Relaxed structures from a DFT study of a Si vacancy near the interface of pseudomorphic Si0.5Ge0.5 on Si(001)

They can include metastable forms and reference structures, such as a clean host or a free molecule. Learned potentials proposed many of the starting structures, and made any amorphous part.

A periodic cell (Ge60Si179), relaxed in HSE06:
239
Lattice="12.174 0 0 0 12.174 0 0 0 33.1968" pbc="T T T"
Ge 7.907 0.599 0.691
Si 11.59 1.82 0.676
Si 3.043 3.022 0.733
Si 6.67 4.267 0.67
Ge 10.341 5.472 0.668
Ge 1.832 6.67 0.718
Si 5.463 7.969 0.689
Ge 9.113 9.165 0.704
Ge 0.627 10.312 0.703
Si 4.268 11.575 0.728
Ge 0.024 0.024 2.114
Si 3.652 1.209 2.113
Ge 7.246 2.455 2.11
Ge 10.994 3.63 2.101
Si 2.411 4.815 2.114
Ge 6.071 6.112 2.052
Ge 9.784 7.32 2.131
Si 1.227 8.498 2.126
Si 4.893 9.767 2.097
Si 8.476 10.965 2.128
Si 1.863 0.619 3.515
Si 5.441 1.792 3.52
Ge 9.123 3.046 3.524
Si 0.624 4.26 3.521
Ge 4.227 5.477 3.5
Ge 7.894 6.734 3.528
Si 11.635 7.882 3.519
Ge 3.056 9.154 3.509
Si 6.679 10.367 3.512
Ge 10.314 11.561 3.51
Si 6.079 0.001 4.901
Ge 1.221 2.431 4.946
Ge 4.858 3.621 4.946
Si 0.021 6.067 4.886
Si 3.645 7.309 4.9
Si 7.281 8.569 4.897
Ge 10.991 9.704 4.906
Si 2.467 11.011 4.903
Ge 9.72 1.216 4.996
Ge 8.49 4.878 4.968
Si 7.844 0.622 6.332
Ge 10.39 5.484 6.347
Ge 1.841 6.663 6.309
Ge 5.47 7.907 6.292
Ge 9.118 9.094 6.324
Ge 0.643 10.428 6.331
Si 4.266 11.601 6.276
Si 11.573 1.82 6.378
Si 3.033 3.06 6.369
Si 6.68 4.222 6.359
Ge 3.656 1.216 7.744
Si 7.257 2.418 7.721
Si 10.988 3.633 7.724
Si 2.461 4.857 7.749
Ge 1.199 8.529 7.73
Ge 4.847 9.783 7.703
Ge 8.549 10.993 7.726
Si 0.005 0.043 7.786
Ge 6.078 6.056 7.758
Si 9.717 7.285 7.761
Si 5.478 1.871 9.149
Ge 9.127 3.02 9.079
Si 7.919 6.699 9.126
Si 10.383 11.549 9.145
Si 1.819 0.62 9.158
Ge 0.624 4.25 9.155
Si 4.239 5.452 9.158
Ge 11.528 7.913 9.181
Ge 3.025 9.154 9.179
Ge 6.696 10.376 9.152
Si 4.828 3.648 10.537
Ge 8.521 4.878 10.519
Si 2.384 10.995 10.537
Ge 6.098 0.068 10.58
Ge 9.737 1.184 10.551
Si 1.265 2.421 10.556
Si 0.047 6.093 10.564
Ge 3.654 7.273 10.592
Ge 7.311 8.504 10.568
Si 10.915 9.756 10.563
Si 3.036 3.061 11.948
Ge 6.667 4.229 11.949
Ge 10.384 5.509 11.941
Ge 4.197 11.6 11.946
Si 7.932 0.622 12.006
Ge 11.615 1.802 11.959
Si 1.821 6.648 11.991
Si 5.488 7.9 11.974
Si 9.124 9.183 11.963
Ge 0.579 10.362 11.961
Si 3.603 1.259 13.325
Si 7.331 2.428 13.368
Ge 10.999 3.666 13.381
Si 2.441 4.849 13.378
Ge 6.058 6.09 13.407
Ge 9.694 7.343 13.378
Ge 1.216 8.488 13.384
Ge 4.88 9.741 13.357
Si 8.556 10.982 13.353
Si 12.146 12.161 13.405
Ge 5.439 1.82 14.716
Si 9.136 3.085 14.721
Ge 1.813 0.624 14.768
Si 0.649 4.275 14.784
Si 4.23 5.449 14.796
Si 7.899 6.668 14.796
Ge 11.526 7.951 14.846
Ge 3.076 9.08 14.835
Ge 6.743 10.388 14.779
Si 10.334 11.567 14.765
Ge 9.699 1.26 16.142
Si 8.505 4.835 16.139
Si 6.088 0.051 16.175
Ge 1.219 2.471 16.239
Si 4.884 3.641 16.152
Ge 12.161 6.053 16.231
Si 3.663 7.223 16.22
Ge 7.316 8.499 16.209
Si 10.931 9.818 16.214
Ge 2.463 10.973 16.238
Si 7.749 1.02 17.523
Si 6.813 3.883 17.479
Si 11.506 1.863 17.598
Si 3.126 3.032 17.59
Si 10.255 5.468 17.578
Si 1.842 6.675 17.604
Si 5.503 7.758 17.586
Si 9.104 9.281 17.593
Si 0.585 10.379 17.591
Si 4.35 11.561 17.596
Si 0.052 0.061 18.943
Si 2.386 4.817 18.95
Si 6.143 5.822 18.888
Si 9.695 7.363 18.912
Si 1.212 8.527 18.925
Si 4.92 9.67 18.919
Si 8.456 11.224 18.893
Si 3.933 1.279 18.97
Si 10.672 3.594 18.976
Si 1.964 0.661 20.265
Si 5.902 1.951 20.347
Si 0.472 4.21 20.266
Si 4.261 5.415 20.283
Si 7.888 6.653 20.267
Si 11.546 7.909 20.273
Si 3.06 9.131 20.271
Si 6.723 10.38 20.275
Si 10.349 11.63 20.277
Si 8.71 2.907 20.352
Si 1.216 2.434 21.63
Si 12.152 6.072 21.627
Si 3.669 7.286 21.613
Si 7.307 8.515 21.61
Si 10.937 9.756 21.609
Si 2.459 10.971 21.624
Si 6.129 0.013 21.671
Si 9.696 1.224 21.682
Si 4.917 3.64 21.678
Si 8.481 4.851 21.67
Si 11.563 1.831 22.997
Si 3.047 3.037 22.993
Si 10.342 5.454 22.999
Si 1.829 6.683 22.968
Si 5.48 7.924 22.985
Si 9.131 9.114 22.986
Si 0.605 10.36 22.964
Si 4.266 11.587 22.999
Si 7.928 0.564 23.072
Si 6.684 4.3 23.071
Si 2.443 4.873 24.347
Si 1.216 8.522 24.323
Si 4.873 9.747 24.347
Si 12.165 12.167 24.349
Si 3.644 1.221 24.365
Si 7.306 2.432 24.378
Si 10.965 3.647 24.368
Si 6.079 6.126 24.396
Si 9.737 7.292 24.351
Si 8.53 10.911 24.397
Si 1.815 0.609 25.714
Si 5.473 1.827 25.725
Si 9.137 3.036 25.729
Si 0.62 4.265 25.717
Si 4.25 5.489 25.728
Si 7.921 6.704 25.734
Si 11.57 7.91 25.702
Si 3.038 9.133 25.695
Si 6.688 10.331 25.733
Si 10.357 11.549 25.731
Si 9.744 1.208 27.085
Si 1.219 2.438 27.076
Si 4.868 3.656 27.08
Si 8.525 4.866 27.083
Si 0.003 6.092 27.075
Si 3.637 7.314 27.075
Si 7.303 8.518 27.097
Si 10.966 9.727 27.084
Si 2.433 10.955 27.065
Si 6.083 12.17 27.078
Si 7.908 0.605 28.437
Si 11.571 1.826 28.439
Si 3.044 3.046 28.438
Si 6.696 4.256 28.441
Si 10.351 5.479 28.438
Si 1.822 6.705 28.442
Si 5.468 7.903 28.436
Si 9.132 9.133 28.446
Si 0.617 10.347 28.436
Si 4.255 11.562 28.431
Si 0.015 0.002 29.796
Si 3.65 1.216 29.793
Si 7.299 2.426 29.802
Si 10.961 3.651 29.799
Si 2.438 4.875 29.796
Si 6.076 6.079 29.797
Si 9.732 7.301 29.799
Si 1.219 8.531 29.803
Si 4.866 9.734 29.785
Si 8.521 10.962 29.803
Si 11.559 7.919 31.147
Si 6.683 10.348 31.148
Si 10.358 11.575 31.146
Si 1.838 0.605 31.168
Si 5.465 1.826 31.162
Si 9.131 3.037 31.152
Si 0.62 4.254 31.154
Si 4.258 5.477 31.17
Si 7.897 6.695 31.155
Si 3.051 9.133 31.158
Si 9.768 1.223 32.515
Si 1.237 2.435 32.53
Si 4.843 3.645 32.535
Si 8.483 4.854 32.5
Si 0.006 6.091 32.484
Si 3.669 7.318 32.521
Si 7.277 8.523 32.508
Si 10.954 9.748 32.496
Si 2.475 10.958 32.528
Si 6.055 12.164 32.511

A periodic cell (Ge60Si179, charge -1, net moment 1 μB), relaxed in HSE06:
239
Lattice="12.174 0 0 0 12.174 0 0 0 33.1968" pbc="T T T"
Ge 7.903 0.59 0.681
Si 11.587 1.811 0.664
Si 3.04 3.013 0.722
Si 6.667 4.259 0.66
Ge 10.339 5.465 0.656
Ge 1.83 6.662 0.705
Si 5.46 7.961 0.677
Ge 9.111 9.158 0.692
Ge 0.623 10.304 0.69
Si 4.264 11.565 0.716
Ge 6.068 6.105 2.042
Ge 0.02 0.015 2.103
Si 3.648 1.199 2.103
Ge 7.242 2.447 2.101
Ge 10.991 3.621 2.089
Si 2.409 4.807 2.102
Ge 9.781 7.312 2.121
Si 1.225 8.489 2.115
Si 4.89 9.758 2.087
Si 8.474 10.957 2.119
Si 1.859 0.608 3.507
Si 5.436 1.782 3.511
Ge 9.12 3.037 3.514
Si 0.622 4.25 3.51
Ge 4.224 5.467 3.492
Ge 7.892 6.726 3.519
Si 11.634 7.873 3.508
Ge 3.053 9.144 3.5
Si 6.677 10.358 3.504
Ge 10.312 11.551 3.503
Ge 1.218 2.422 4.937
Ge 4.855 3.61 4.939
Si 0.021 6.058 4.875
Si 3.642 7.299 4.893
Si 7.28 8.56 4.89
Ge 10.99 9.693 4.9
Si 2.463 10.998 4.898
Si 6.074 12.165 4.895
Ge 9.717 1.208 4.988
Ge 8.491 4.869 4.96
Si 7.841 0.611 6.324
Si 6.68 4.21 6.349
Ge 10.394 5.473 6.338
Ge 1.837 6.652 6.303
Ge 5.467 7.9 6.285
Ge 9.118 9.084 6.319
Ge 0.642 10.412 6.33
Si 4.259 11.592 6.272
Si 11.57 1.813 6.371
Si 3.028 3.05 6.364
Ge 3.652 1.21 7.742
Si 7.26 2.409 7.714
Si 10.992 3.626 7.722
Si 2.455 4.846 7.745
Ge 6.077 6.045 7.745
Ge 1.193 8.511 7.735
Ge 4.842 9.774 7.7
Ge 8.545 10.982 7.721
Si 0.003 0.035 7.777
Si 9.719 7.27 7.753
Si 5.482 1.86 9.141
Ge 9.132 3.01 9.074
Si 4.237 5.445 9.143
Si 7.921 6.679 9.112
Ge 6.693 10.366 9.149
Si 10.383 11.539 9.135
Si 1.808 0.618 9.156
Ge 0.624 4.238 9.165
Ge 11.52 7.891 9.191
Ge 3.02 9.146 9.18
Ge 9.748 1.175 10.545
Si 4.827 3.644 10.52
Ge 8.509 4.861 10.518
Ge 7.312 8.48 10.549
Si 2.382 10.997 10.531
Ge 6.102 0.061 10.578
Si 1.265 2.412 10.576
Si 0.032 6.07 10.588
Ge 3.659 7.262 10.587
Si 10.905 9.747 10.557
Si 3.058 3.044 11.948
Ge 6.654 4.208 11.949
Ge 0.571 10.364 11.949
Ge 4.194 11.592 11.941
Si 7.949 0.615 11.996
Ge 11.61 1.791 11.985
Ge 10.359 5.475 11.967
Si 1.827 6.638 11.989
Si 5.497 7.886 11.966
Si 9.107 9.181 11.951
Si 3.686 1.268 13.341
Ge 4.968 9.756 13.339
Si 8.51 10.961 13.349
Si 7.271 2.389 13.367
Ge 10.925 3.621 13.435
Si 2.433 4.828 13.368
Ge 6.053 6.07 13.406
Ge 9.686 7.348 13.367
Ge 1.247 8.503 13.365
Si 12.153 12.144 13.426
Ge 1.876 0.6 14.738
Ge 5.556 1.529 14.829
Si 9.021 3.038 14.778
Si 0.623 4.248 14.762
Si 4.23 5.383 14.797
Si 7.88 6.721 14.795
Ge 11.549 7.96 14.804
Ge 3.142 9.091 14.79
Si 10.301 11.555 14.753
Ge 6.639 10.74 14.855
Si 4.866 3.521 16.12
Ge 7.301 8.649 16.124
Ge 9.414 1.117 16.182
Ge 1.139 2.41 16.191
Si 8.466 4.874 16.151
Ge 0.007 6.062 16.183
Si 3.694 7.226 16.182
Si 11.015 9.827 16.187
Ge 2.754 11.038 16.225
Si 11.392 1.766 17.538
Si 3.05 3.014 17.549
Si 6.643 4.228 17.514
Si 10.295 5.445 17.534
Si 5.498 7.916 17.544
Si 9.176 9.167 17.546
Si 0.737 10.405 17.529
Si 7.385 0.414 17.575
Si 1.865 6.691 17.559
Si 4.78 11.733 17.599
Si 3.706 1.213 18.922
Si 7.228 2.391 18.892
Si 10.906 3.623 18.898
Si 2.443 4.848 18.904
Si 6.084 6.071 18.887
Si 9.739 7.303 18.881
Si 1.239 8.537 18.887
Si 4.922 9.758 18.91
Si 8.459 10.945 18.917
Si 12.161 12.172 18.894
Si 1.832 0.604 20.239
Si 9.084 3.002 20.244
Si 0.592 4.24 20.236
Si 7.913 6.679 20.25
Si 11.572 7.907 20.238
Si 3.058 9.158 20.245
Si 10.322 11.562 20.243
Si 5.455 1.867 20.333
Si 4.262 5.478 20.267
Si 6.71 10.285 20.33
Si 9.729 1.203 21.62
Si 1.219 2.429 21.606
Si 8.508 4.846 21.606
Si 12.172 6.075 21.6
Si 3.654 7.316 21.608
Si 10.938 9.727 21.6
Si 2.424 10.96 21.617
Si 6.083 12.163 21.628
Si 4.857 3.683 21.673
Si 7.312 8.469 21.666
Si 7.908 0.593 22.988
Si 11.563 1.818 22.969
Si 3.023 3.049 22.994
Si 6.699 4.267 23.004
Si 10.343 5.462 22.962
Si 1.823 6.693 22.964
Si 5.468 7.893 22.999
Si 9.14 9.107 22.995
Si 0.592 10.342 22.966
Si 4.252 11.563 22.983
Si 3.643 1.215 24.341
Si 7.304 2.425 24.345
Si 10.955 3.645 24.333
Si 2.421 4.875 24.346
Si 9.745 7.281 24.345
Si 1.207 8.515 24.329
Si 4.861 9.733 24.34
Si 8.52 10.941 24.345
Si 12.164 12.166 24.334
Si 6.082 6.08 24.367
Si 1.817 0.604 25.697
Si 5.473 1.819 25.699
Si 9.132 3.034 25.701
Si 0.598 4.262 25.703
Si 4.25 5.465 25.71
Si 7.916 6.689 25.711
Si 11.565 7.901 25.704
Si 3.033 9.122 25.693
Si 6.689 10.336 25.701
Si 10.343 11.557 25.703
Si 9.737 1.21 27.065
Si 1.212 2.433 27.057
Si 4.865 3.639 27.066
Si 8.52 4.857 27.066
Si 12.169 6.082 27.072
Si 3.641 7.298 27.058
Si 7.301 8.515 27.065
Si 10.952 9.731 27.062
Si 2.428 10.951 27.053
Si 6.081 12.165 27.057
Si 7.904 0.601 28.419
Si 11.566 1.821 28.422
Si 3.038 3.035 28.422
Si 6.692 4.247 28.426
Si 10.342 5.47 28.429
Si 1.823 6.692 28.428
Si 5.47 7.899 28.415
Si 9.124 9.127 28.426
Si 0.607 10.344 28.417
Si 4.254 11.557 28.415
Si 3.645 1.208 29.779
Si 7.295 2.419 29.789
Si 10.957 3.643 29.787
Si 2.437 4.865 29.784
Si 6.075 6.074 29.78
Si 9.725 7.296 29.784
Si 1.214 8.524 29.782
Si 4.864 9.727 29.768
Si 8.515 10.956 29.785
Si 0.009 12.17 29.782
Si 5.461 1.819 31.15
Si 9.127 3.028 31.141
Si 0.617 4.246 31.142
Si 7.893 6.689 31.143
Si 11.556 7.912 31.13
Si 3.046 9.126 31.14
Si 6.679 10.341 31.134
Si 10.353 11.567 31.132
Si 1.834 0.597 31.155
Si 4.257 5.471 31.155
Si 9.764 1.214 32.504
Si 1.234 2.426 32.517
Si 4.842 3.638 32.523
Si 8.48 4.846 32.488
Si 0.003 6.084 32.47
Si 3.666 7.311 32.506
Si 7.273 8.517 32.496
Si 10.951 9.74 32.482
Si 2.471 10.95 32.514
Si 6.051 12.156 32.499

A periodic cell (Ge60Si179, charge -3, net moment 1 μB), relaxed in HSE06:
239
Lattice="12.174 0 0 0 12.174 0 0 0 33.1968" pbc="T T T"
Ge 7.908 0.592 0.685
Si 11.59 1.814 0.668
Si 3.042 3.017 0.727
Si 6.67 4.263 0.666
Ge 10.343 5.468 0.663
Ge 1.832 6.666 0.713
Si 5.465 7.966 0.682
Ge 9.116 9.16 0.696
Ge 0.628 10.307 0.694
Si 4.268 11.571 0.721
Ge 0.027 0.022 2.113
Si 3.652 1.208 2.112
Ge 7.246 2.453 2.109
Ge 10.996 3.626 2.101
Si 2.41 4.812 2.114
Ge 6.071 6.111 2.051
Ge 9.785 7.318 2.132
Si 1.228 8.496 2.127
Si 4.893 9.766 2.095
Si 8.478 10.961 2.127
Si 1.863 0.629 3.522
Si 5.438 1.8 3.524
Ge 9.121 3.054 3.53
Si 0.623 4.268 3.527
Ge 4.223 5.485 3.506
Ge 7.891 6.743 3.533
Si 11.636 7.888 3.525
Ge 3.055 9.163 3.515
Si 6.678 10.375 3.514
Ge 10.314 11.566 3.513
Si 6.077 0.011 4.907
Si 0.02 6.077 4.898
Si 3.641 7.32 4.912
Si 7.278 8.581 4.905
Ge 10.992 9.712 4.916
Si 2.466 11.022 4.914
Ge 9.72 1.224 5.003
Ge 1.222 2.444 4.959
Ge 4.858 3.632 4.957
Ge 8.49 4.889 4.979
Si 7.84 0.639 6.342
Ge 1.836 6.684 6.33
Ge 5.464 7.93 6.308
Ge 9.113 9.113 6.336
Ge 0.643 10.446 6.348
Si 4.264 11.622 6.29
Si 11.57 1.837 6.394
Si 3.033 3.085 6.39
Si 6.678 4.244 6.376
Ge 10.387 5.504 6.366
Si 7.257 2.439 7.735
Si 10.985 3.65 7.743
Ge 4.843 9.809 7.727
Ge 8.545 11.015 7.742
Si 0.004 0.065 7.807
Ge 3.657 1.241 7.766
Si 2.465 4.884 7.779
Ge 6.077 6.082 7.781
Si 9.708 7.309 7.782
Ge 1.193 8.552 7.761
Ge 9.121 3.047 9.102
Si 1.817 0.65 9.184
Si 5.481 1.902 9.171
Ge 0.622 4.27 9.178
Si 4.242 5.494 9.196
Si 7.913 6.735 9.159
Ge 11.51 7.948 9.211
Ge 3.02 9.19 9.213
Ge 6.695 10.407 9.179
Si 10.375 11.583 9.165
Ge 8.509 4.907 10.546
Ge 6.106 0.104 10.609
Ge 9.729 1.214 10.582
Si 1.262 2.446 10.591
Si 4.834 3.682 10.565
Si 0.031 6.117 10.578
Ge 3.67 7.327 10.642
Ge 7.313 8.547 10.611
Si 10.897 9.8 10.596
Si 2.382 11.035 10.578
Ge 11.604 1.839 11.996
Si 3.046 3.084 11.976
Ge 6.665 4.261 11.996
Ge 10.373 5.538 11.97
Si 1.809 6.68 11.993
Si 9.109 9.255 12.023
Ge 0.555 10.421 11.994
Ge 4.21 11.635 11.98
Si 7.928 0.666 12.055
Si 5.502 7.975 12.05
Si 3.64 1.292 13.365
Si 7.333 2.467 13.429
Ge 10.952 3.689 13.423
Si 2.428 4.885 13.378
Ge 6.06 6.133 13.45
Ge 9.686 7.389 13.393
Ge 1.205 8.524 13.376
Si 8.551 11.056 13.445
Si 12.103 0.032 13.465
Ge 4.936 9.841 13.459
Ge 1.825 0.642 14.755
Ge 5.462 1.844 14.804
Si 9.127 3.084 14.814
Si 0.636 4.3 14.775
Si 4.205 5.481 14.807
Si 7.907 6.73 14.835
Ge 3.067 9.106 14.819
Ge 11.52 8.008 14.853
Si 10.286 11.706 14.89
Ge 6.76 10.586 14.971
Ge 1.225 2.485 16.206
Si 4.881 3.703 16.17
Si 8.49 4.887 16.166
Ge 12.166 6.094 16.211
Si 3.658 7.266 16.211
Ge 7.318 8.574 16.238
Si 10.893 9.863 16.229
Ge 2.433 10.97 16.218
Ge 9.48 1.308 16.4
Si 6.175 0.285 16.49
Si 11.528 1.855 17.539
Si 6.781 3.986 17.521
Si 3.107 3.032 17.567
Si 10.291 5.489 17.568
Si 1.85 6.69 17.589
Si 5.487 7.818 17.582
Si 0.565 10.376 17.586
Si 4.296 11.558 17.58
Si 9.093 9.329 17.651
Si 7.484 1.588 18.329
Si 12.13 0.029 18.928
Si 3.652 1.178 18.944
Si 10.929 3.645 18.926
Si 2.457 4.84 18.924
Si 6.145 5.909 18.854
Si 9.715 7.375 18.899
Si 1.209 8.525 18.918
Si 4.895 9.691 18.92
Si 8.397 11.267 18.941
Si 5.644 1.683 20.081
Si 9.035 2.805 20.05
Si 7.921 6.617 20.236
Si 1.807 0.586 20.27
Si 0.609 4.232 20.259
Si 4.314 5.406 20.252
Si 11.564 7.88 20.27
Si 3.055 9.102 20.266
Si 6.726 10.291 20.285
Si 10.316 11.533 20.283
Si 4.962 3.516 21.508
Si 8.519 4.698 21.48
Si 9.754 1.194 21.617
Si 1.22 2.408 21.627
Si 0.005 6.046 21.618
Si 3.674 7.248 21.6
Si 7.309 8.439 21.61
Si 10.958 9.705 21.619
Si 2.435 10.928 21.625
Si 6.072 12.115 21.613
Si 3.107 2.985 22.915
Si 6.72 4.193 22.922
Si 10.321 5.379 22.904
Si 7.916 0.559 22.957
Si 11.57 1.795 22.986
Si 1.843 6.65 22.965
Si 5.485 7.862 22.976
Si 9.131 9.07 22.968
Si 0.61 10.307 22.979
Si 4.262 11.527 22.986
Si 3.657 1.183 24.332
Si 7.315 2.386 24.318
Si 10.963 3.617 24.333
Si 2.473 4.81 24.297
Si 6.101 6.018 24.305
Si 9.737 7.22 24.293
Si 1.229 8.476 24.329
Si 4.873 9.693 24.332
Si 8.524 10.909 24.323
Si 0.004 12.137 24.337
Si 1.831 0.58 25.694
Si 5.488 1.791 25.686
Si 9.135 3.002 25.689
Si 0.633 4.226 25.671
Si 4.277 5.43 25.68
Si 7.918 6.642 25.677
Si 11.563 7.854 25.668
Si 3.05 9.09 25.695
Si 6.7 10.306 25.69
Si 10.347 11.522 25.689
Si 0.017 6.048 27.045
Si 3.662 7.26 27.044
Si 7.311 8.475 27.042
Si 10.959 9.689 27.039
Si 2.443 10.925 27.048
Si 6.092 12.137 27.048
Si 9.743 1.178 27.054
Si 1.222 2.408 27.051
Si 4.879 3.613 27.054
Si 8.527 4.827 27.053
Si 7.912 0.579 28.414
Si 11.571 1.8 28.413
Si 3.049 3.019 28.415
Si 6.701 4.227 28.42
Si 10.358 5.445 28.408
Si 1.835 6.67 28.413
Si 5.483 7.874 28.406
Si 9.131 9.097 28.41
Si 0.612 10.319 28.401
Si 4.264 11.538 28.412
Si 3.654 1.193 29.777
Si 7.303 2.4 29.786
Si 10.963 3.624 29.78
Si 2.445 4.849 29.78
Si 6.086 6.055 29.779
Si 9.739 7.272 29.773
Si 1.226 8.506 29.772
Si 4.875 9.706 29.763
Si 8.524 10.93 29.775
Si 0.015 12.149 29.772
Si 9.133 3.019 31.14
Si 0.621 4.236 31.14
Si 7.905 6.678 31.14
Si 11.566 7.901 31.124
Si 3.054 9.117 31.139
Si 6.687 10.33 31.132
Si 10.358 11.555 31.127
Si 1.837 0.587 31.151
Si 5.467 1.81 31.151
Si 4.263 5.463 31.156
Si 9.771 1.205 32.503
Si 1.239 2.42 32.518
Si 4.847 3.632 32.526
Si 8.486 4.839 32.491
Si 0.009 6.077 32.471
Si 3.672 7.306 32.509
Si 7.281 8.508 32.497
Si 10.96 9.732 32.479
Si 2.479 10.944 32.514
Si 6.057 12.148 32.499
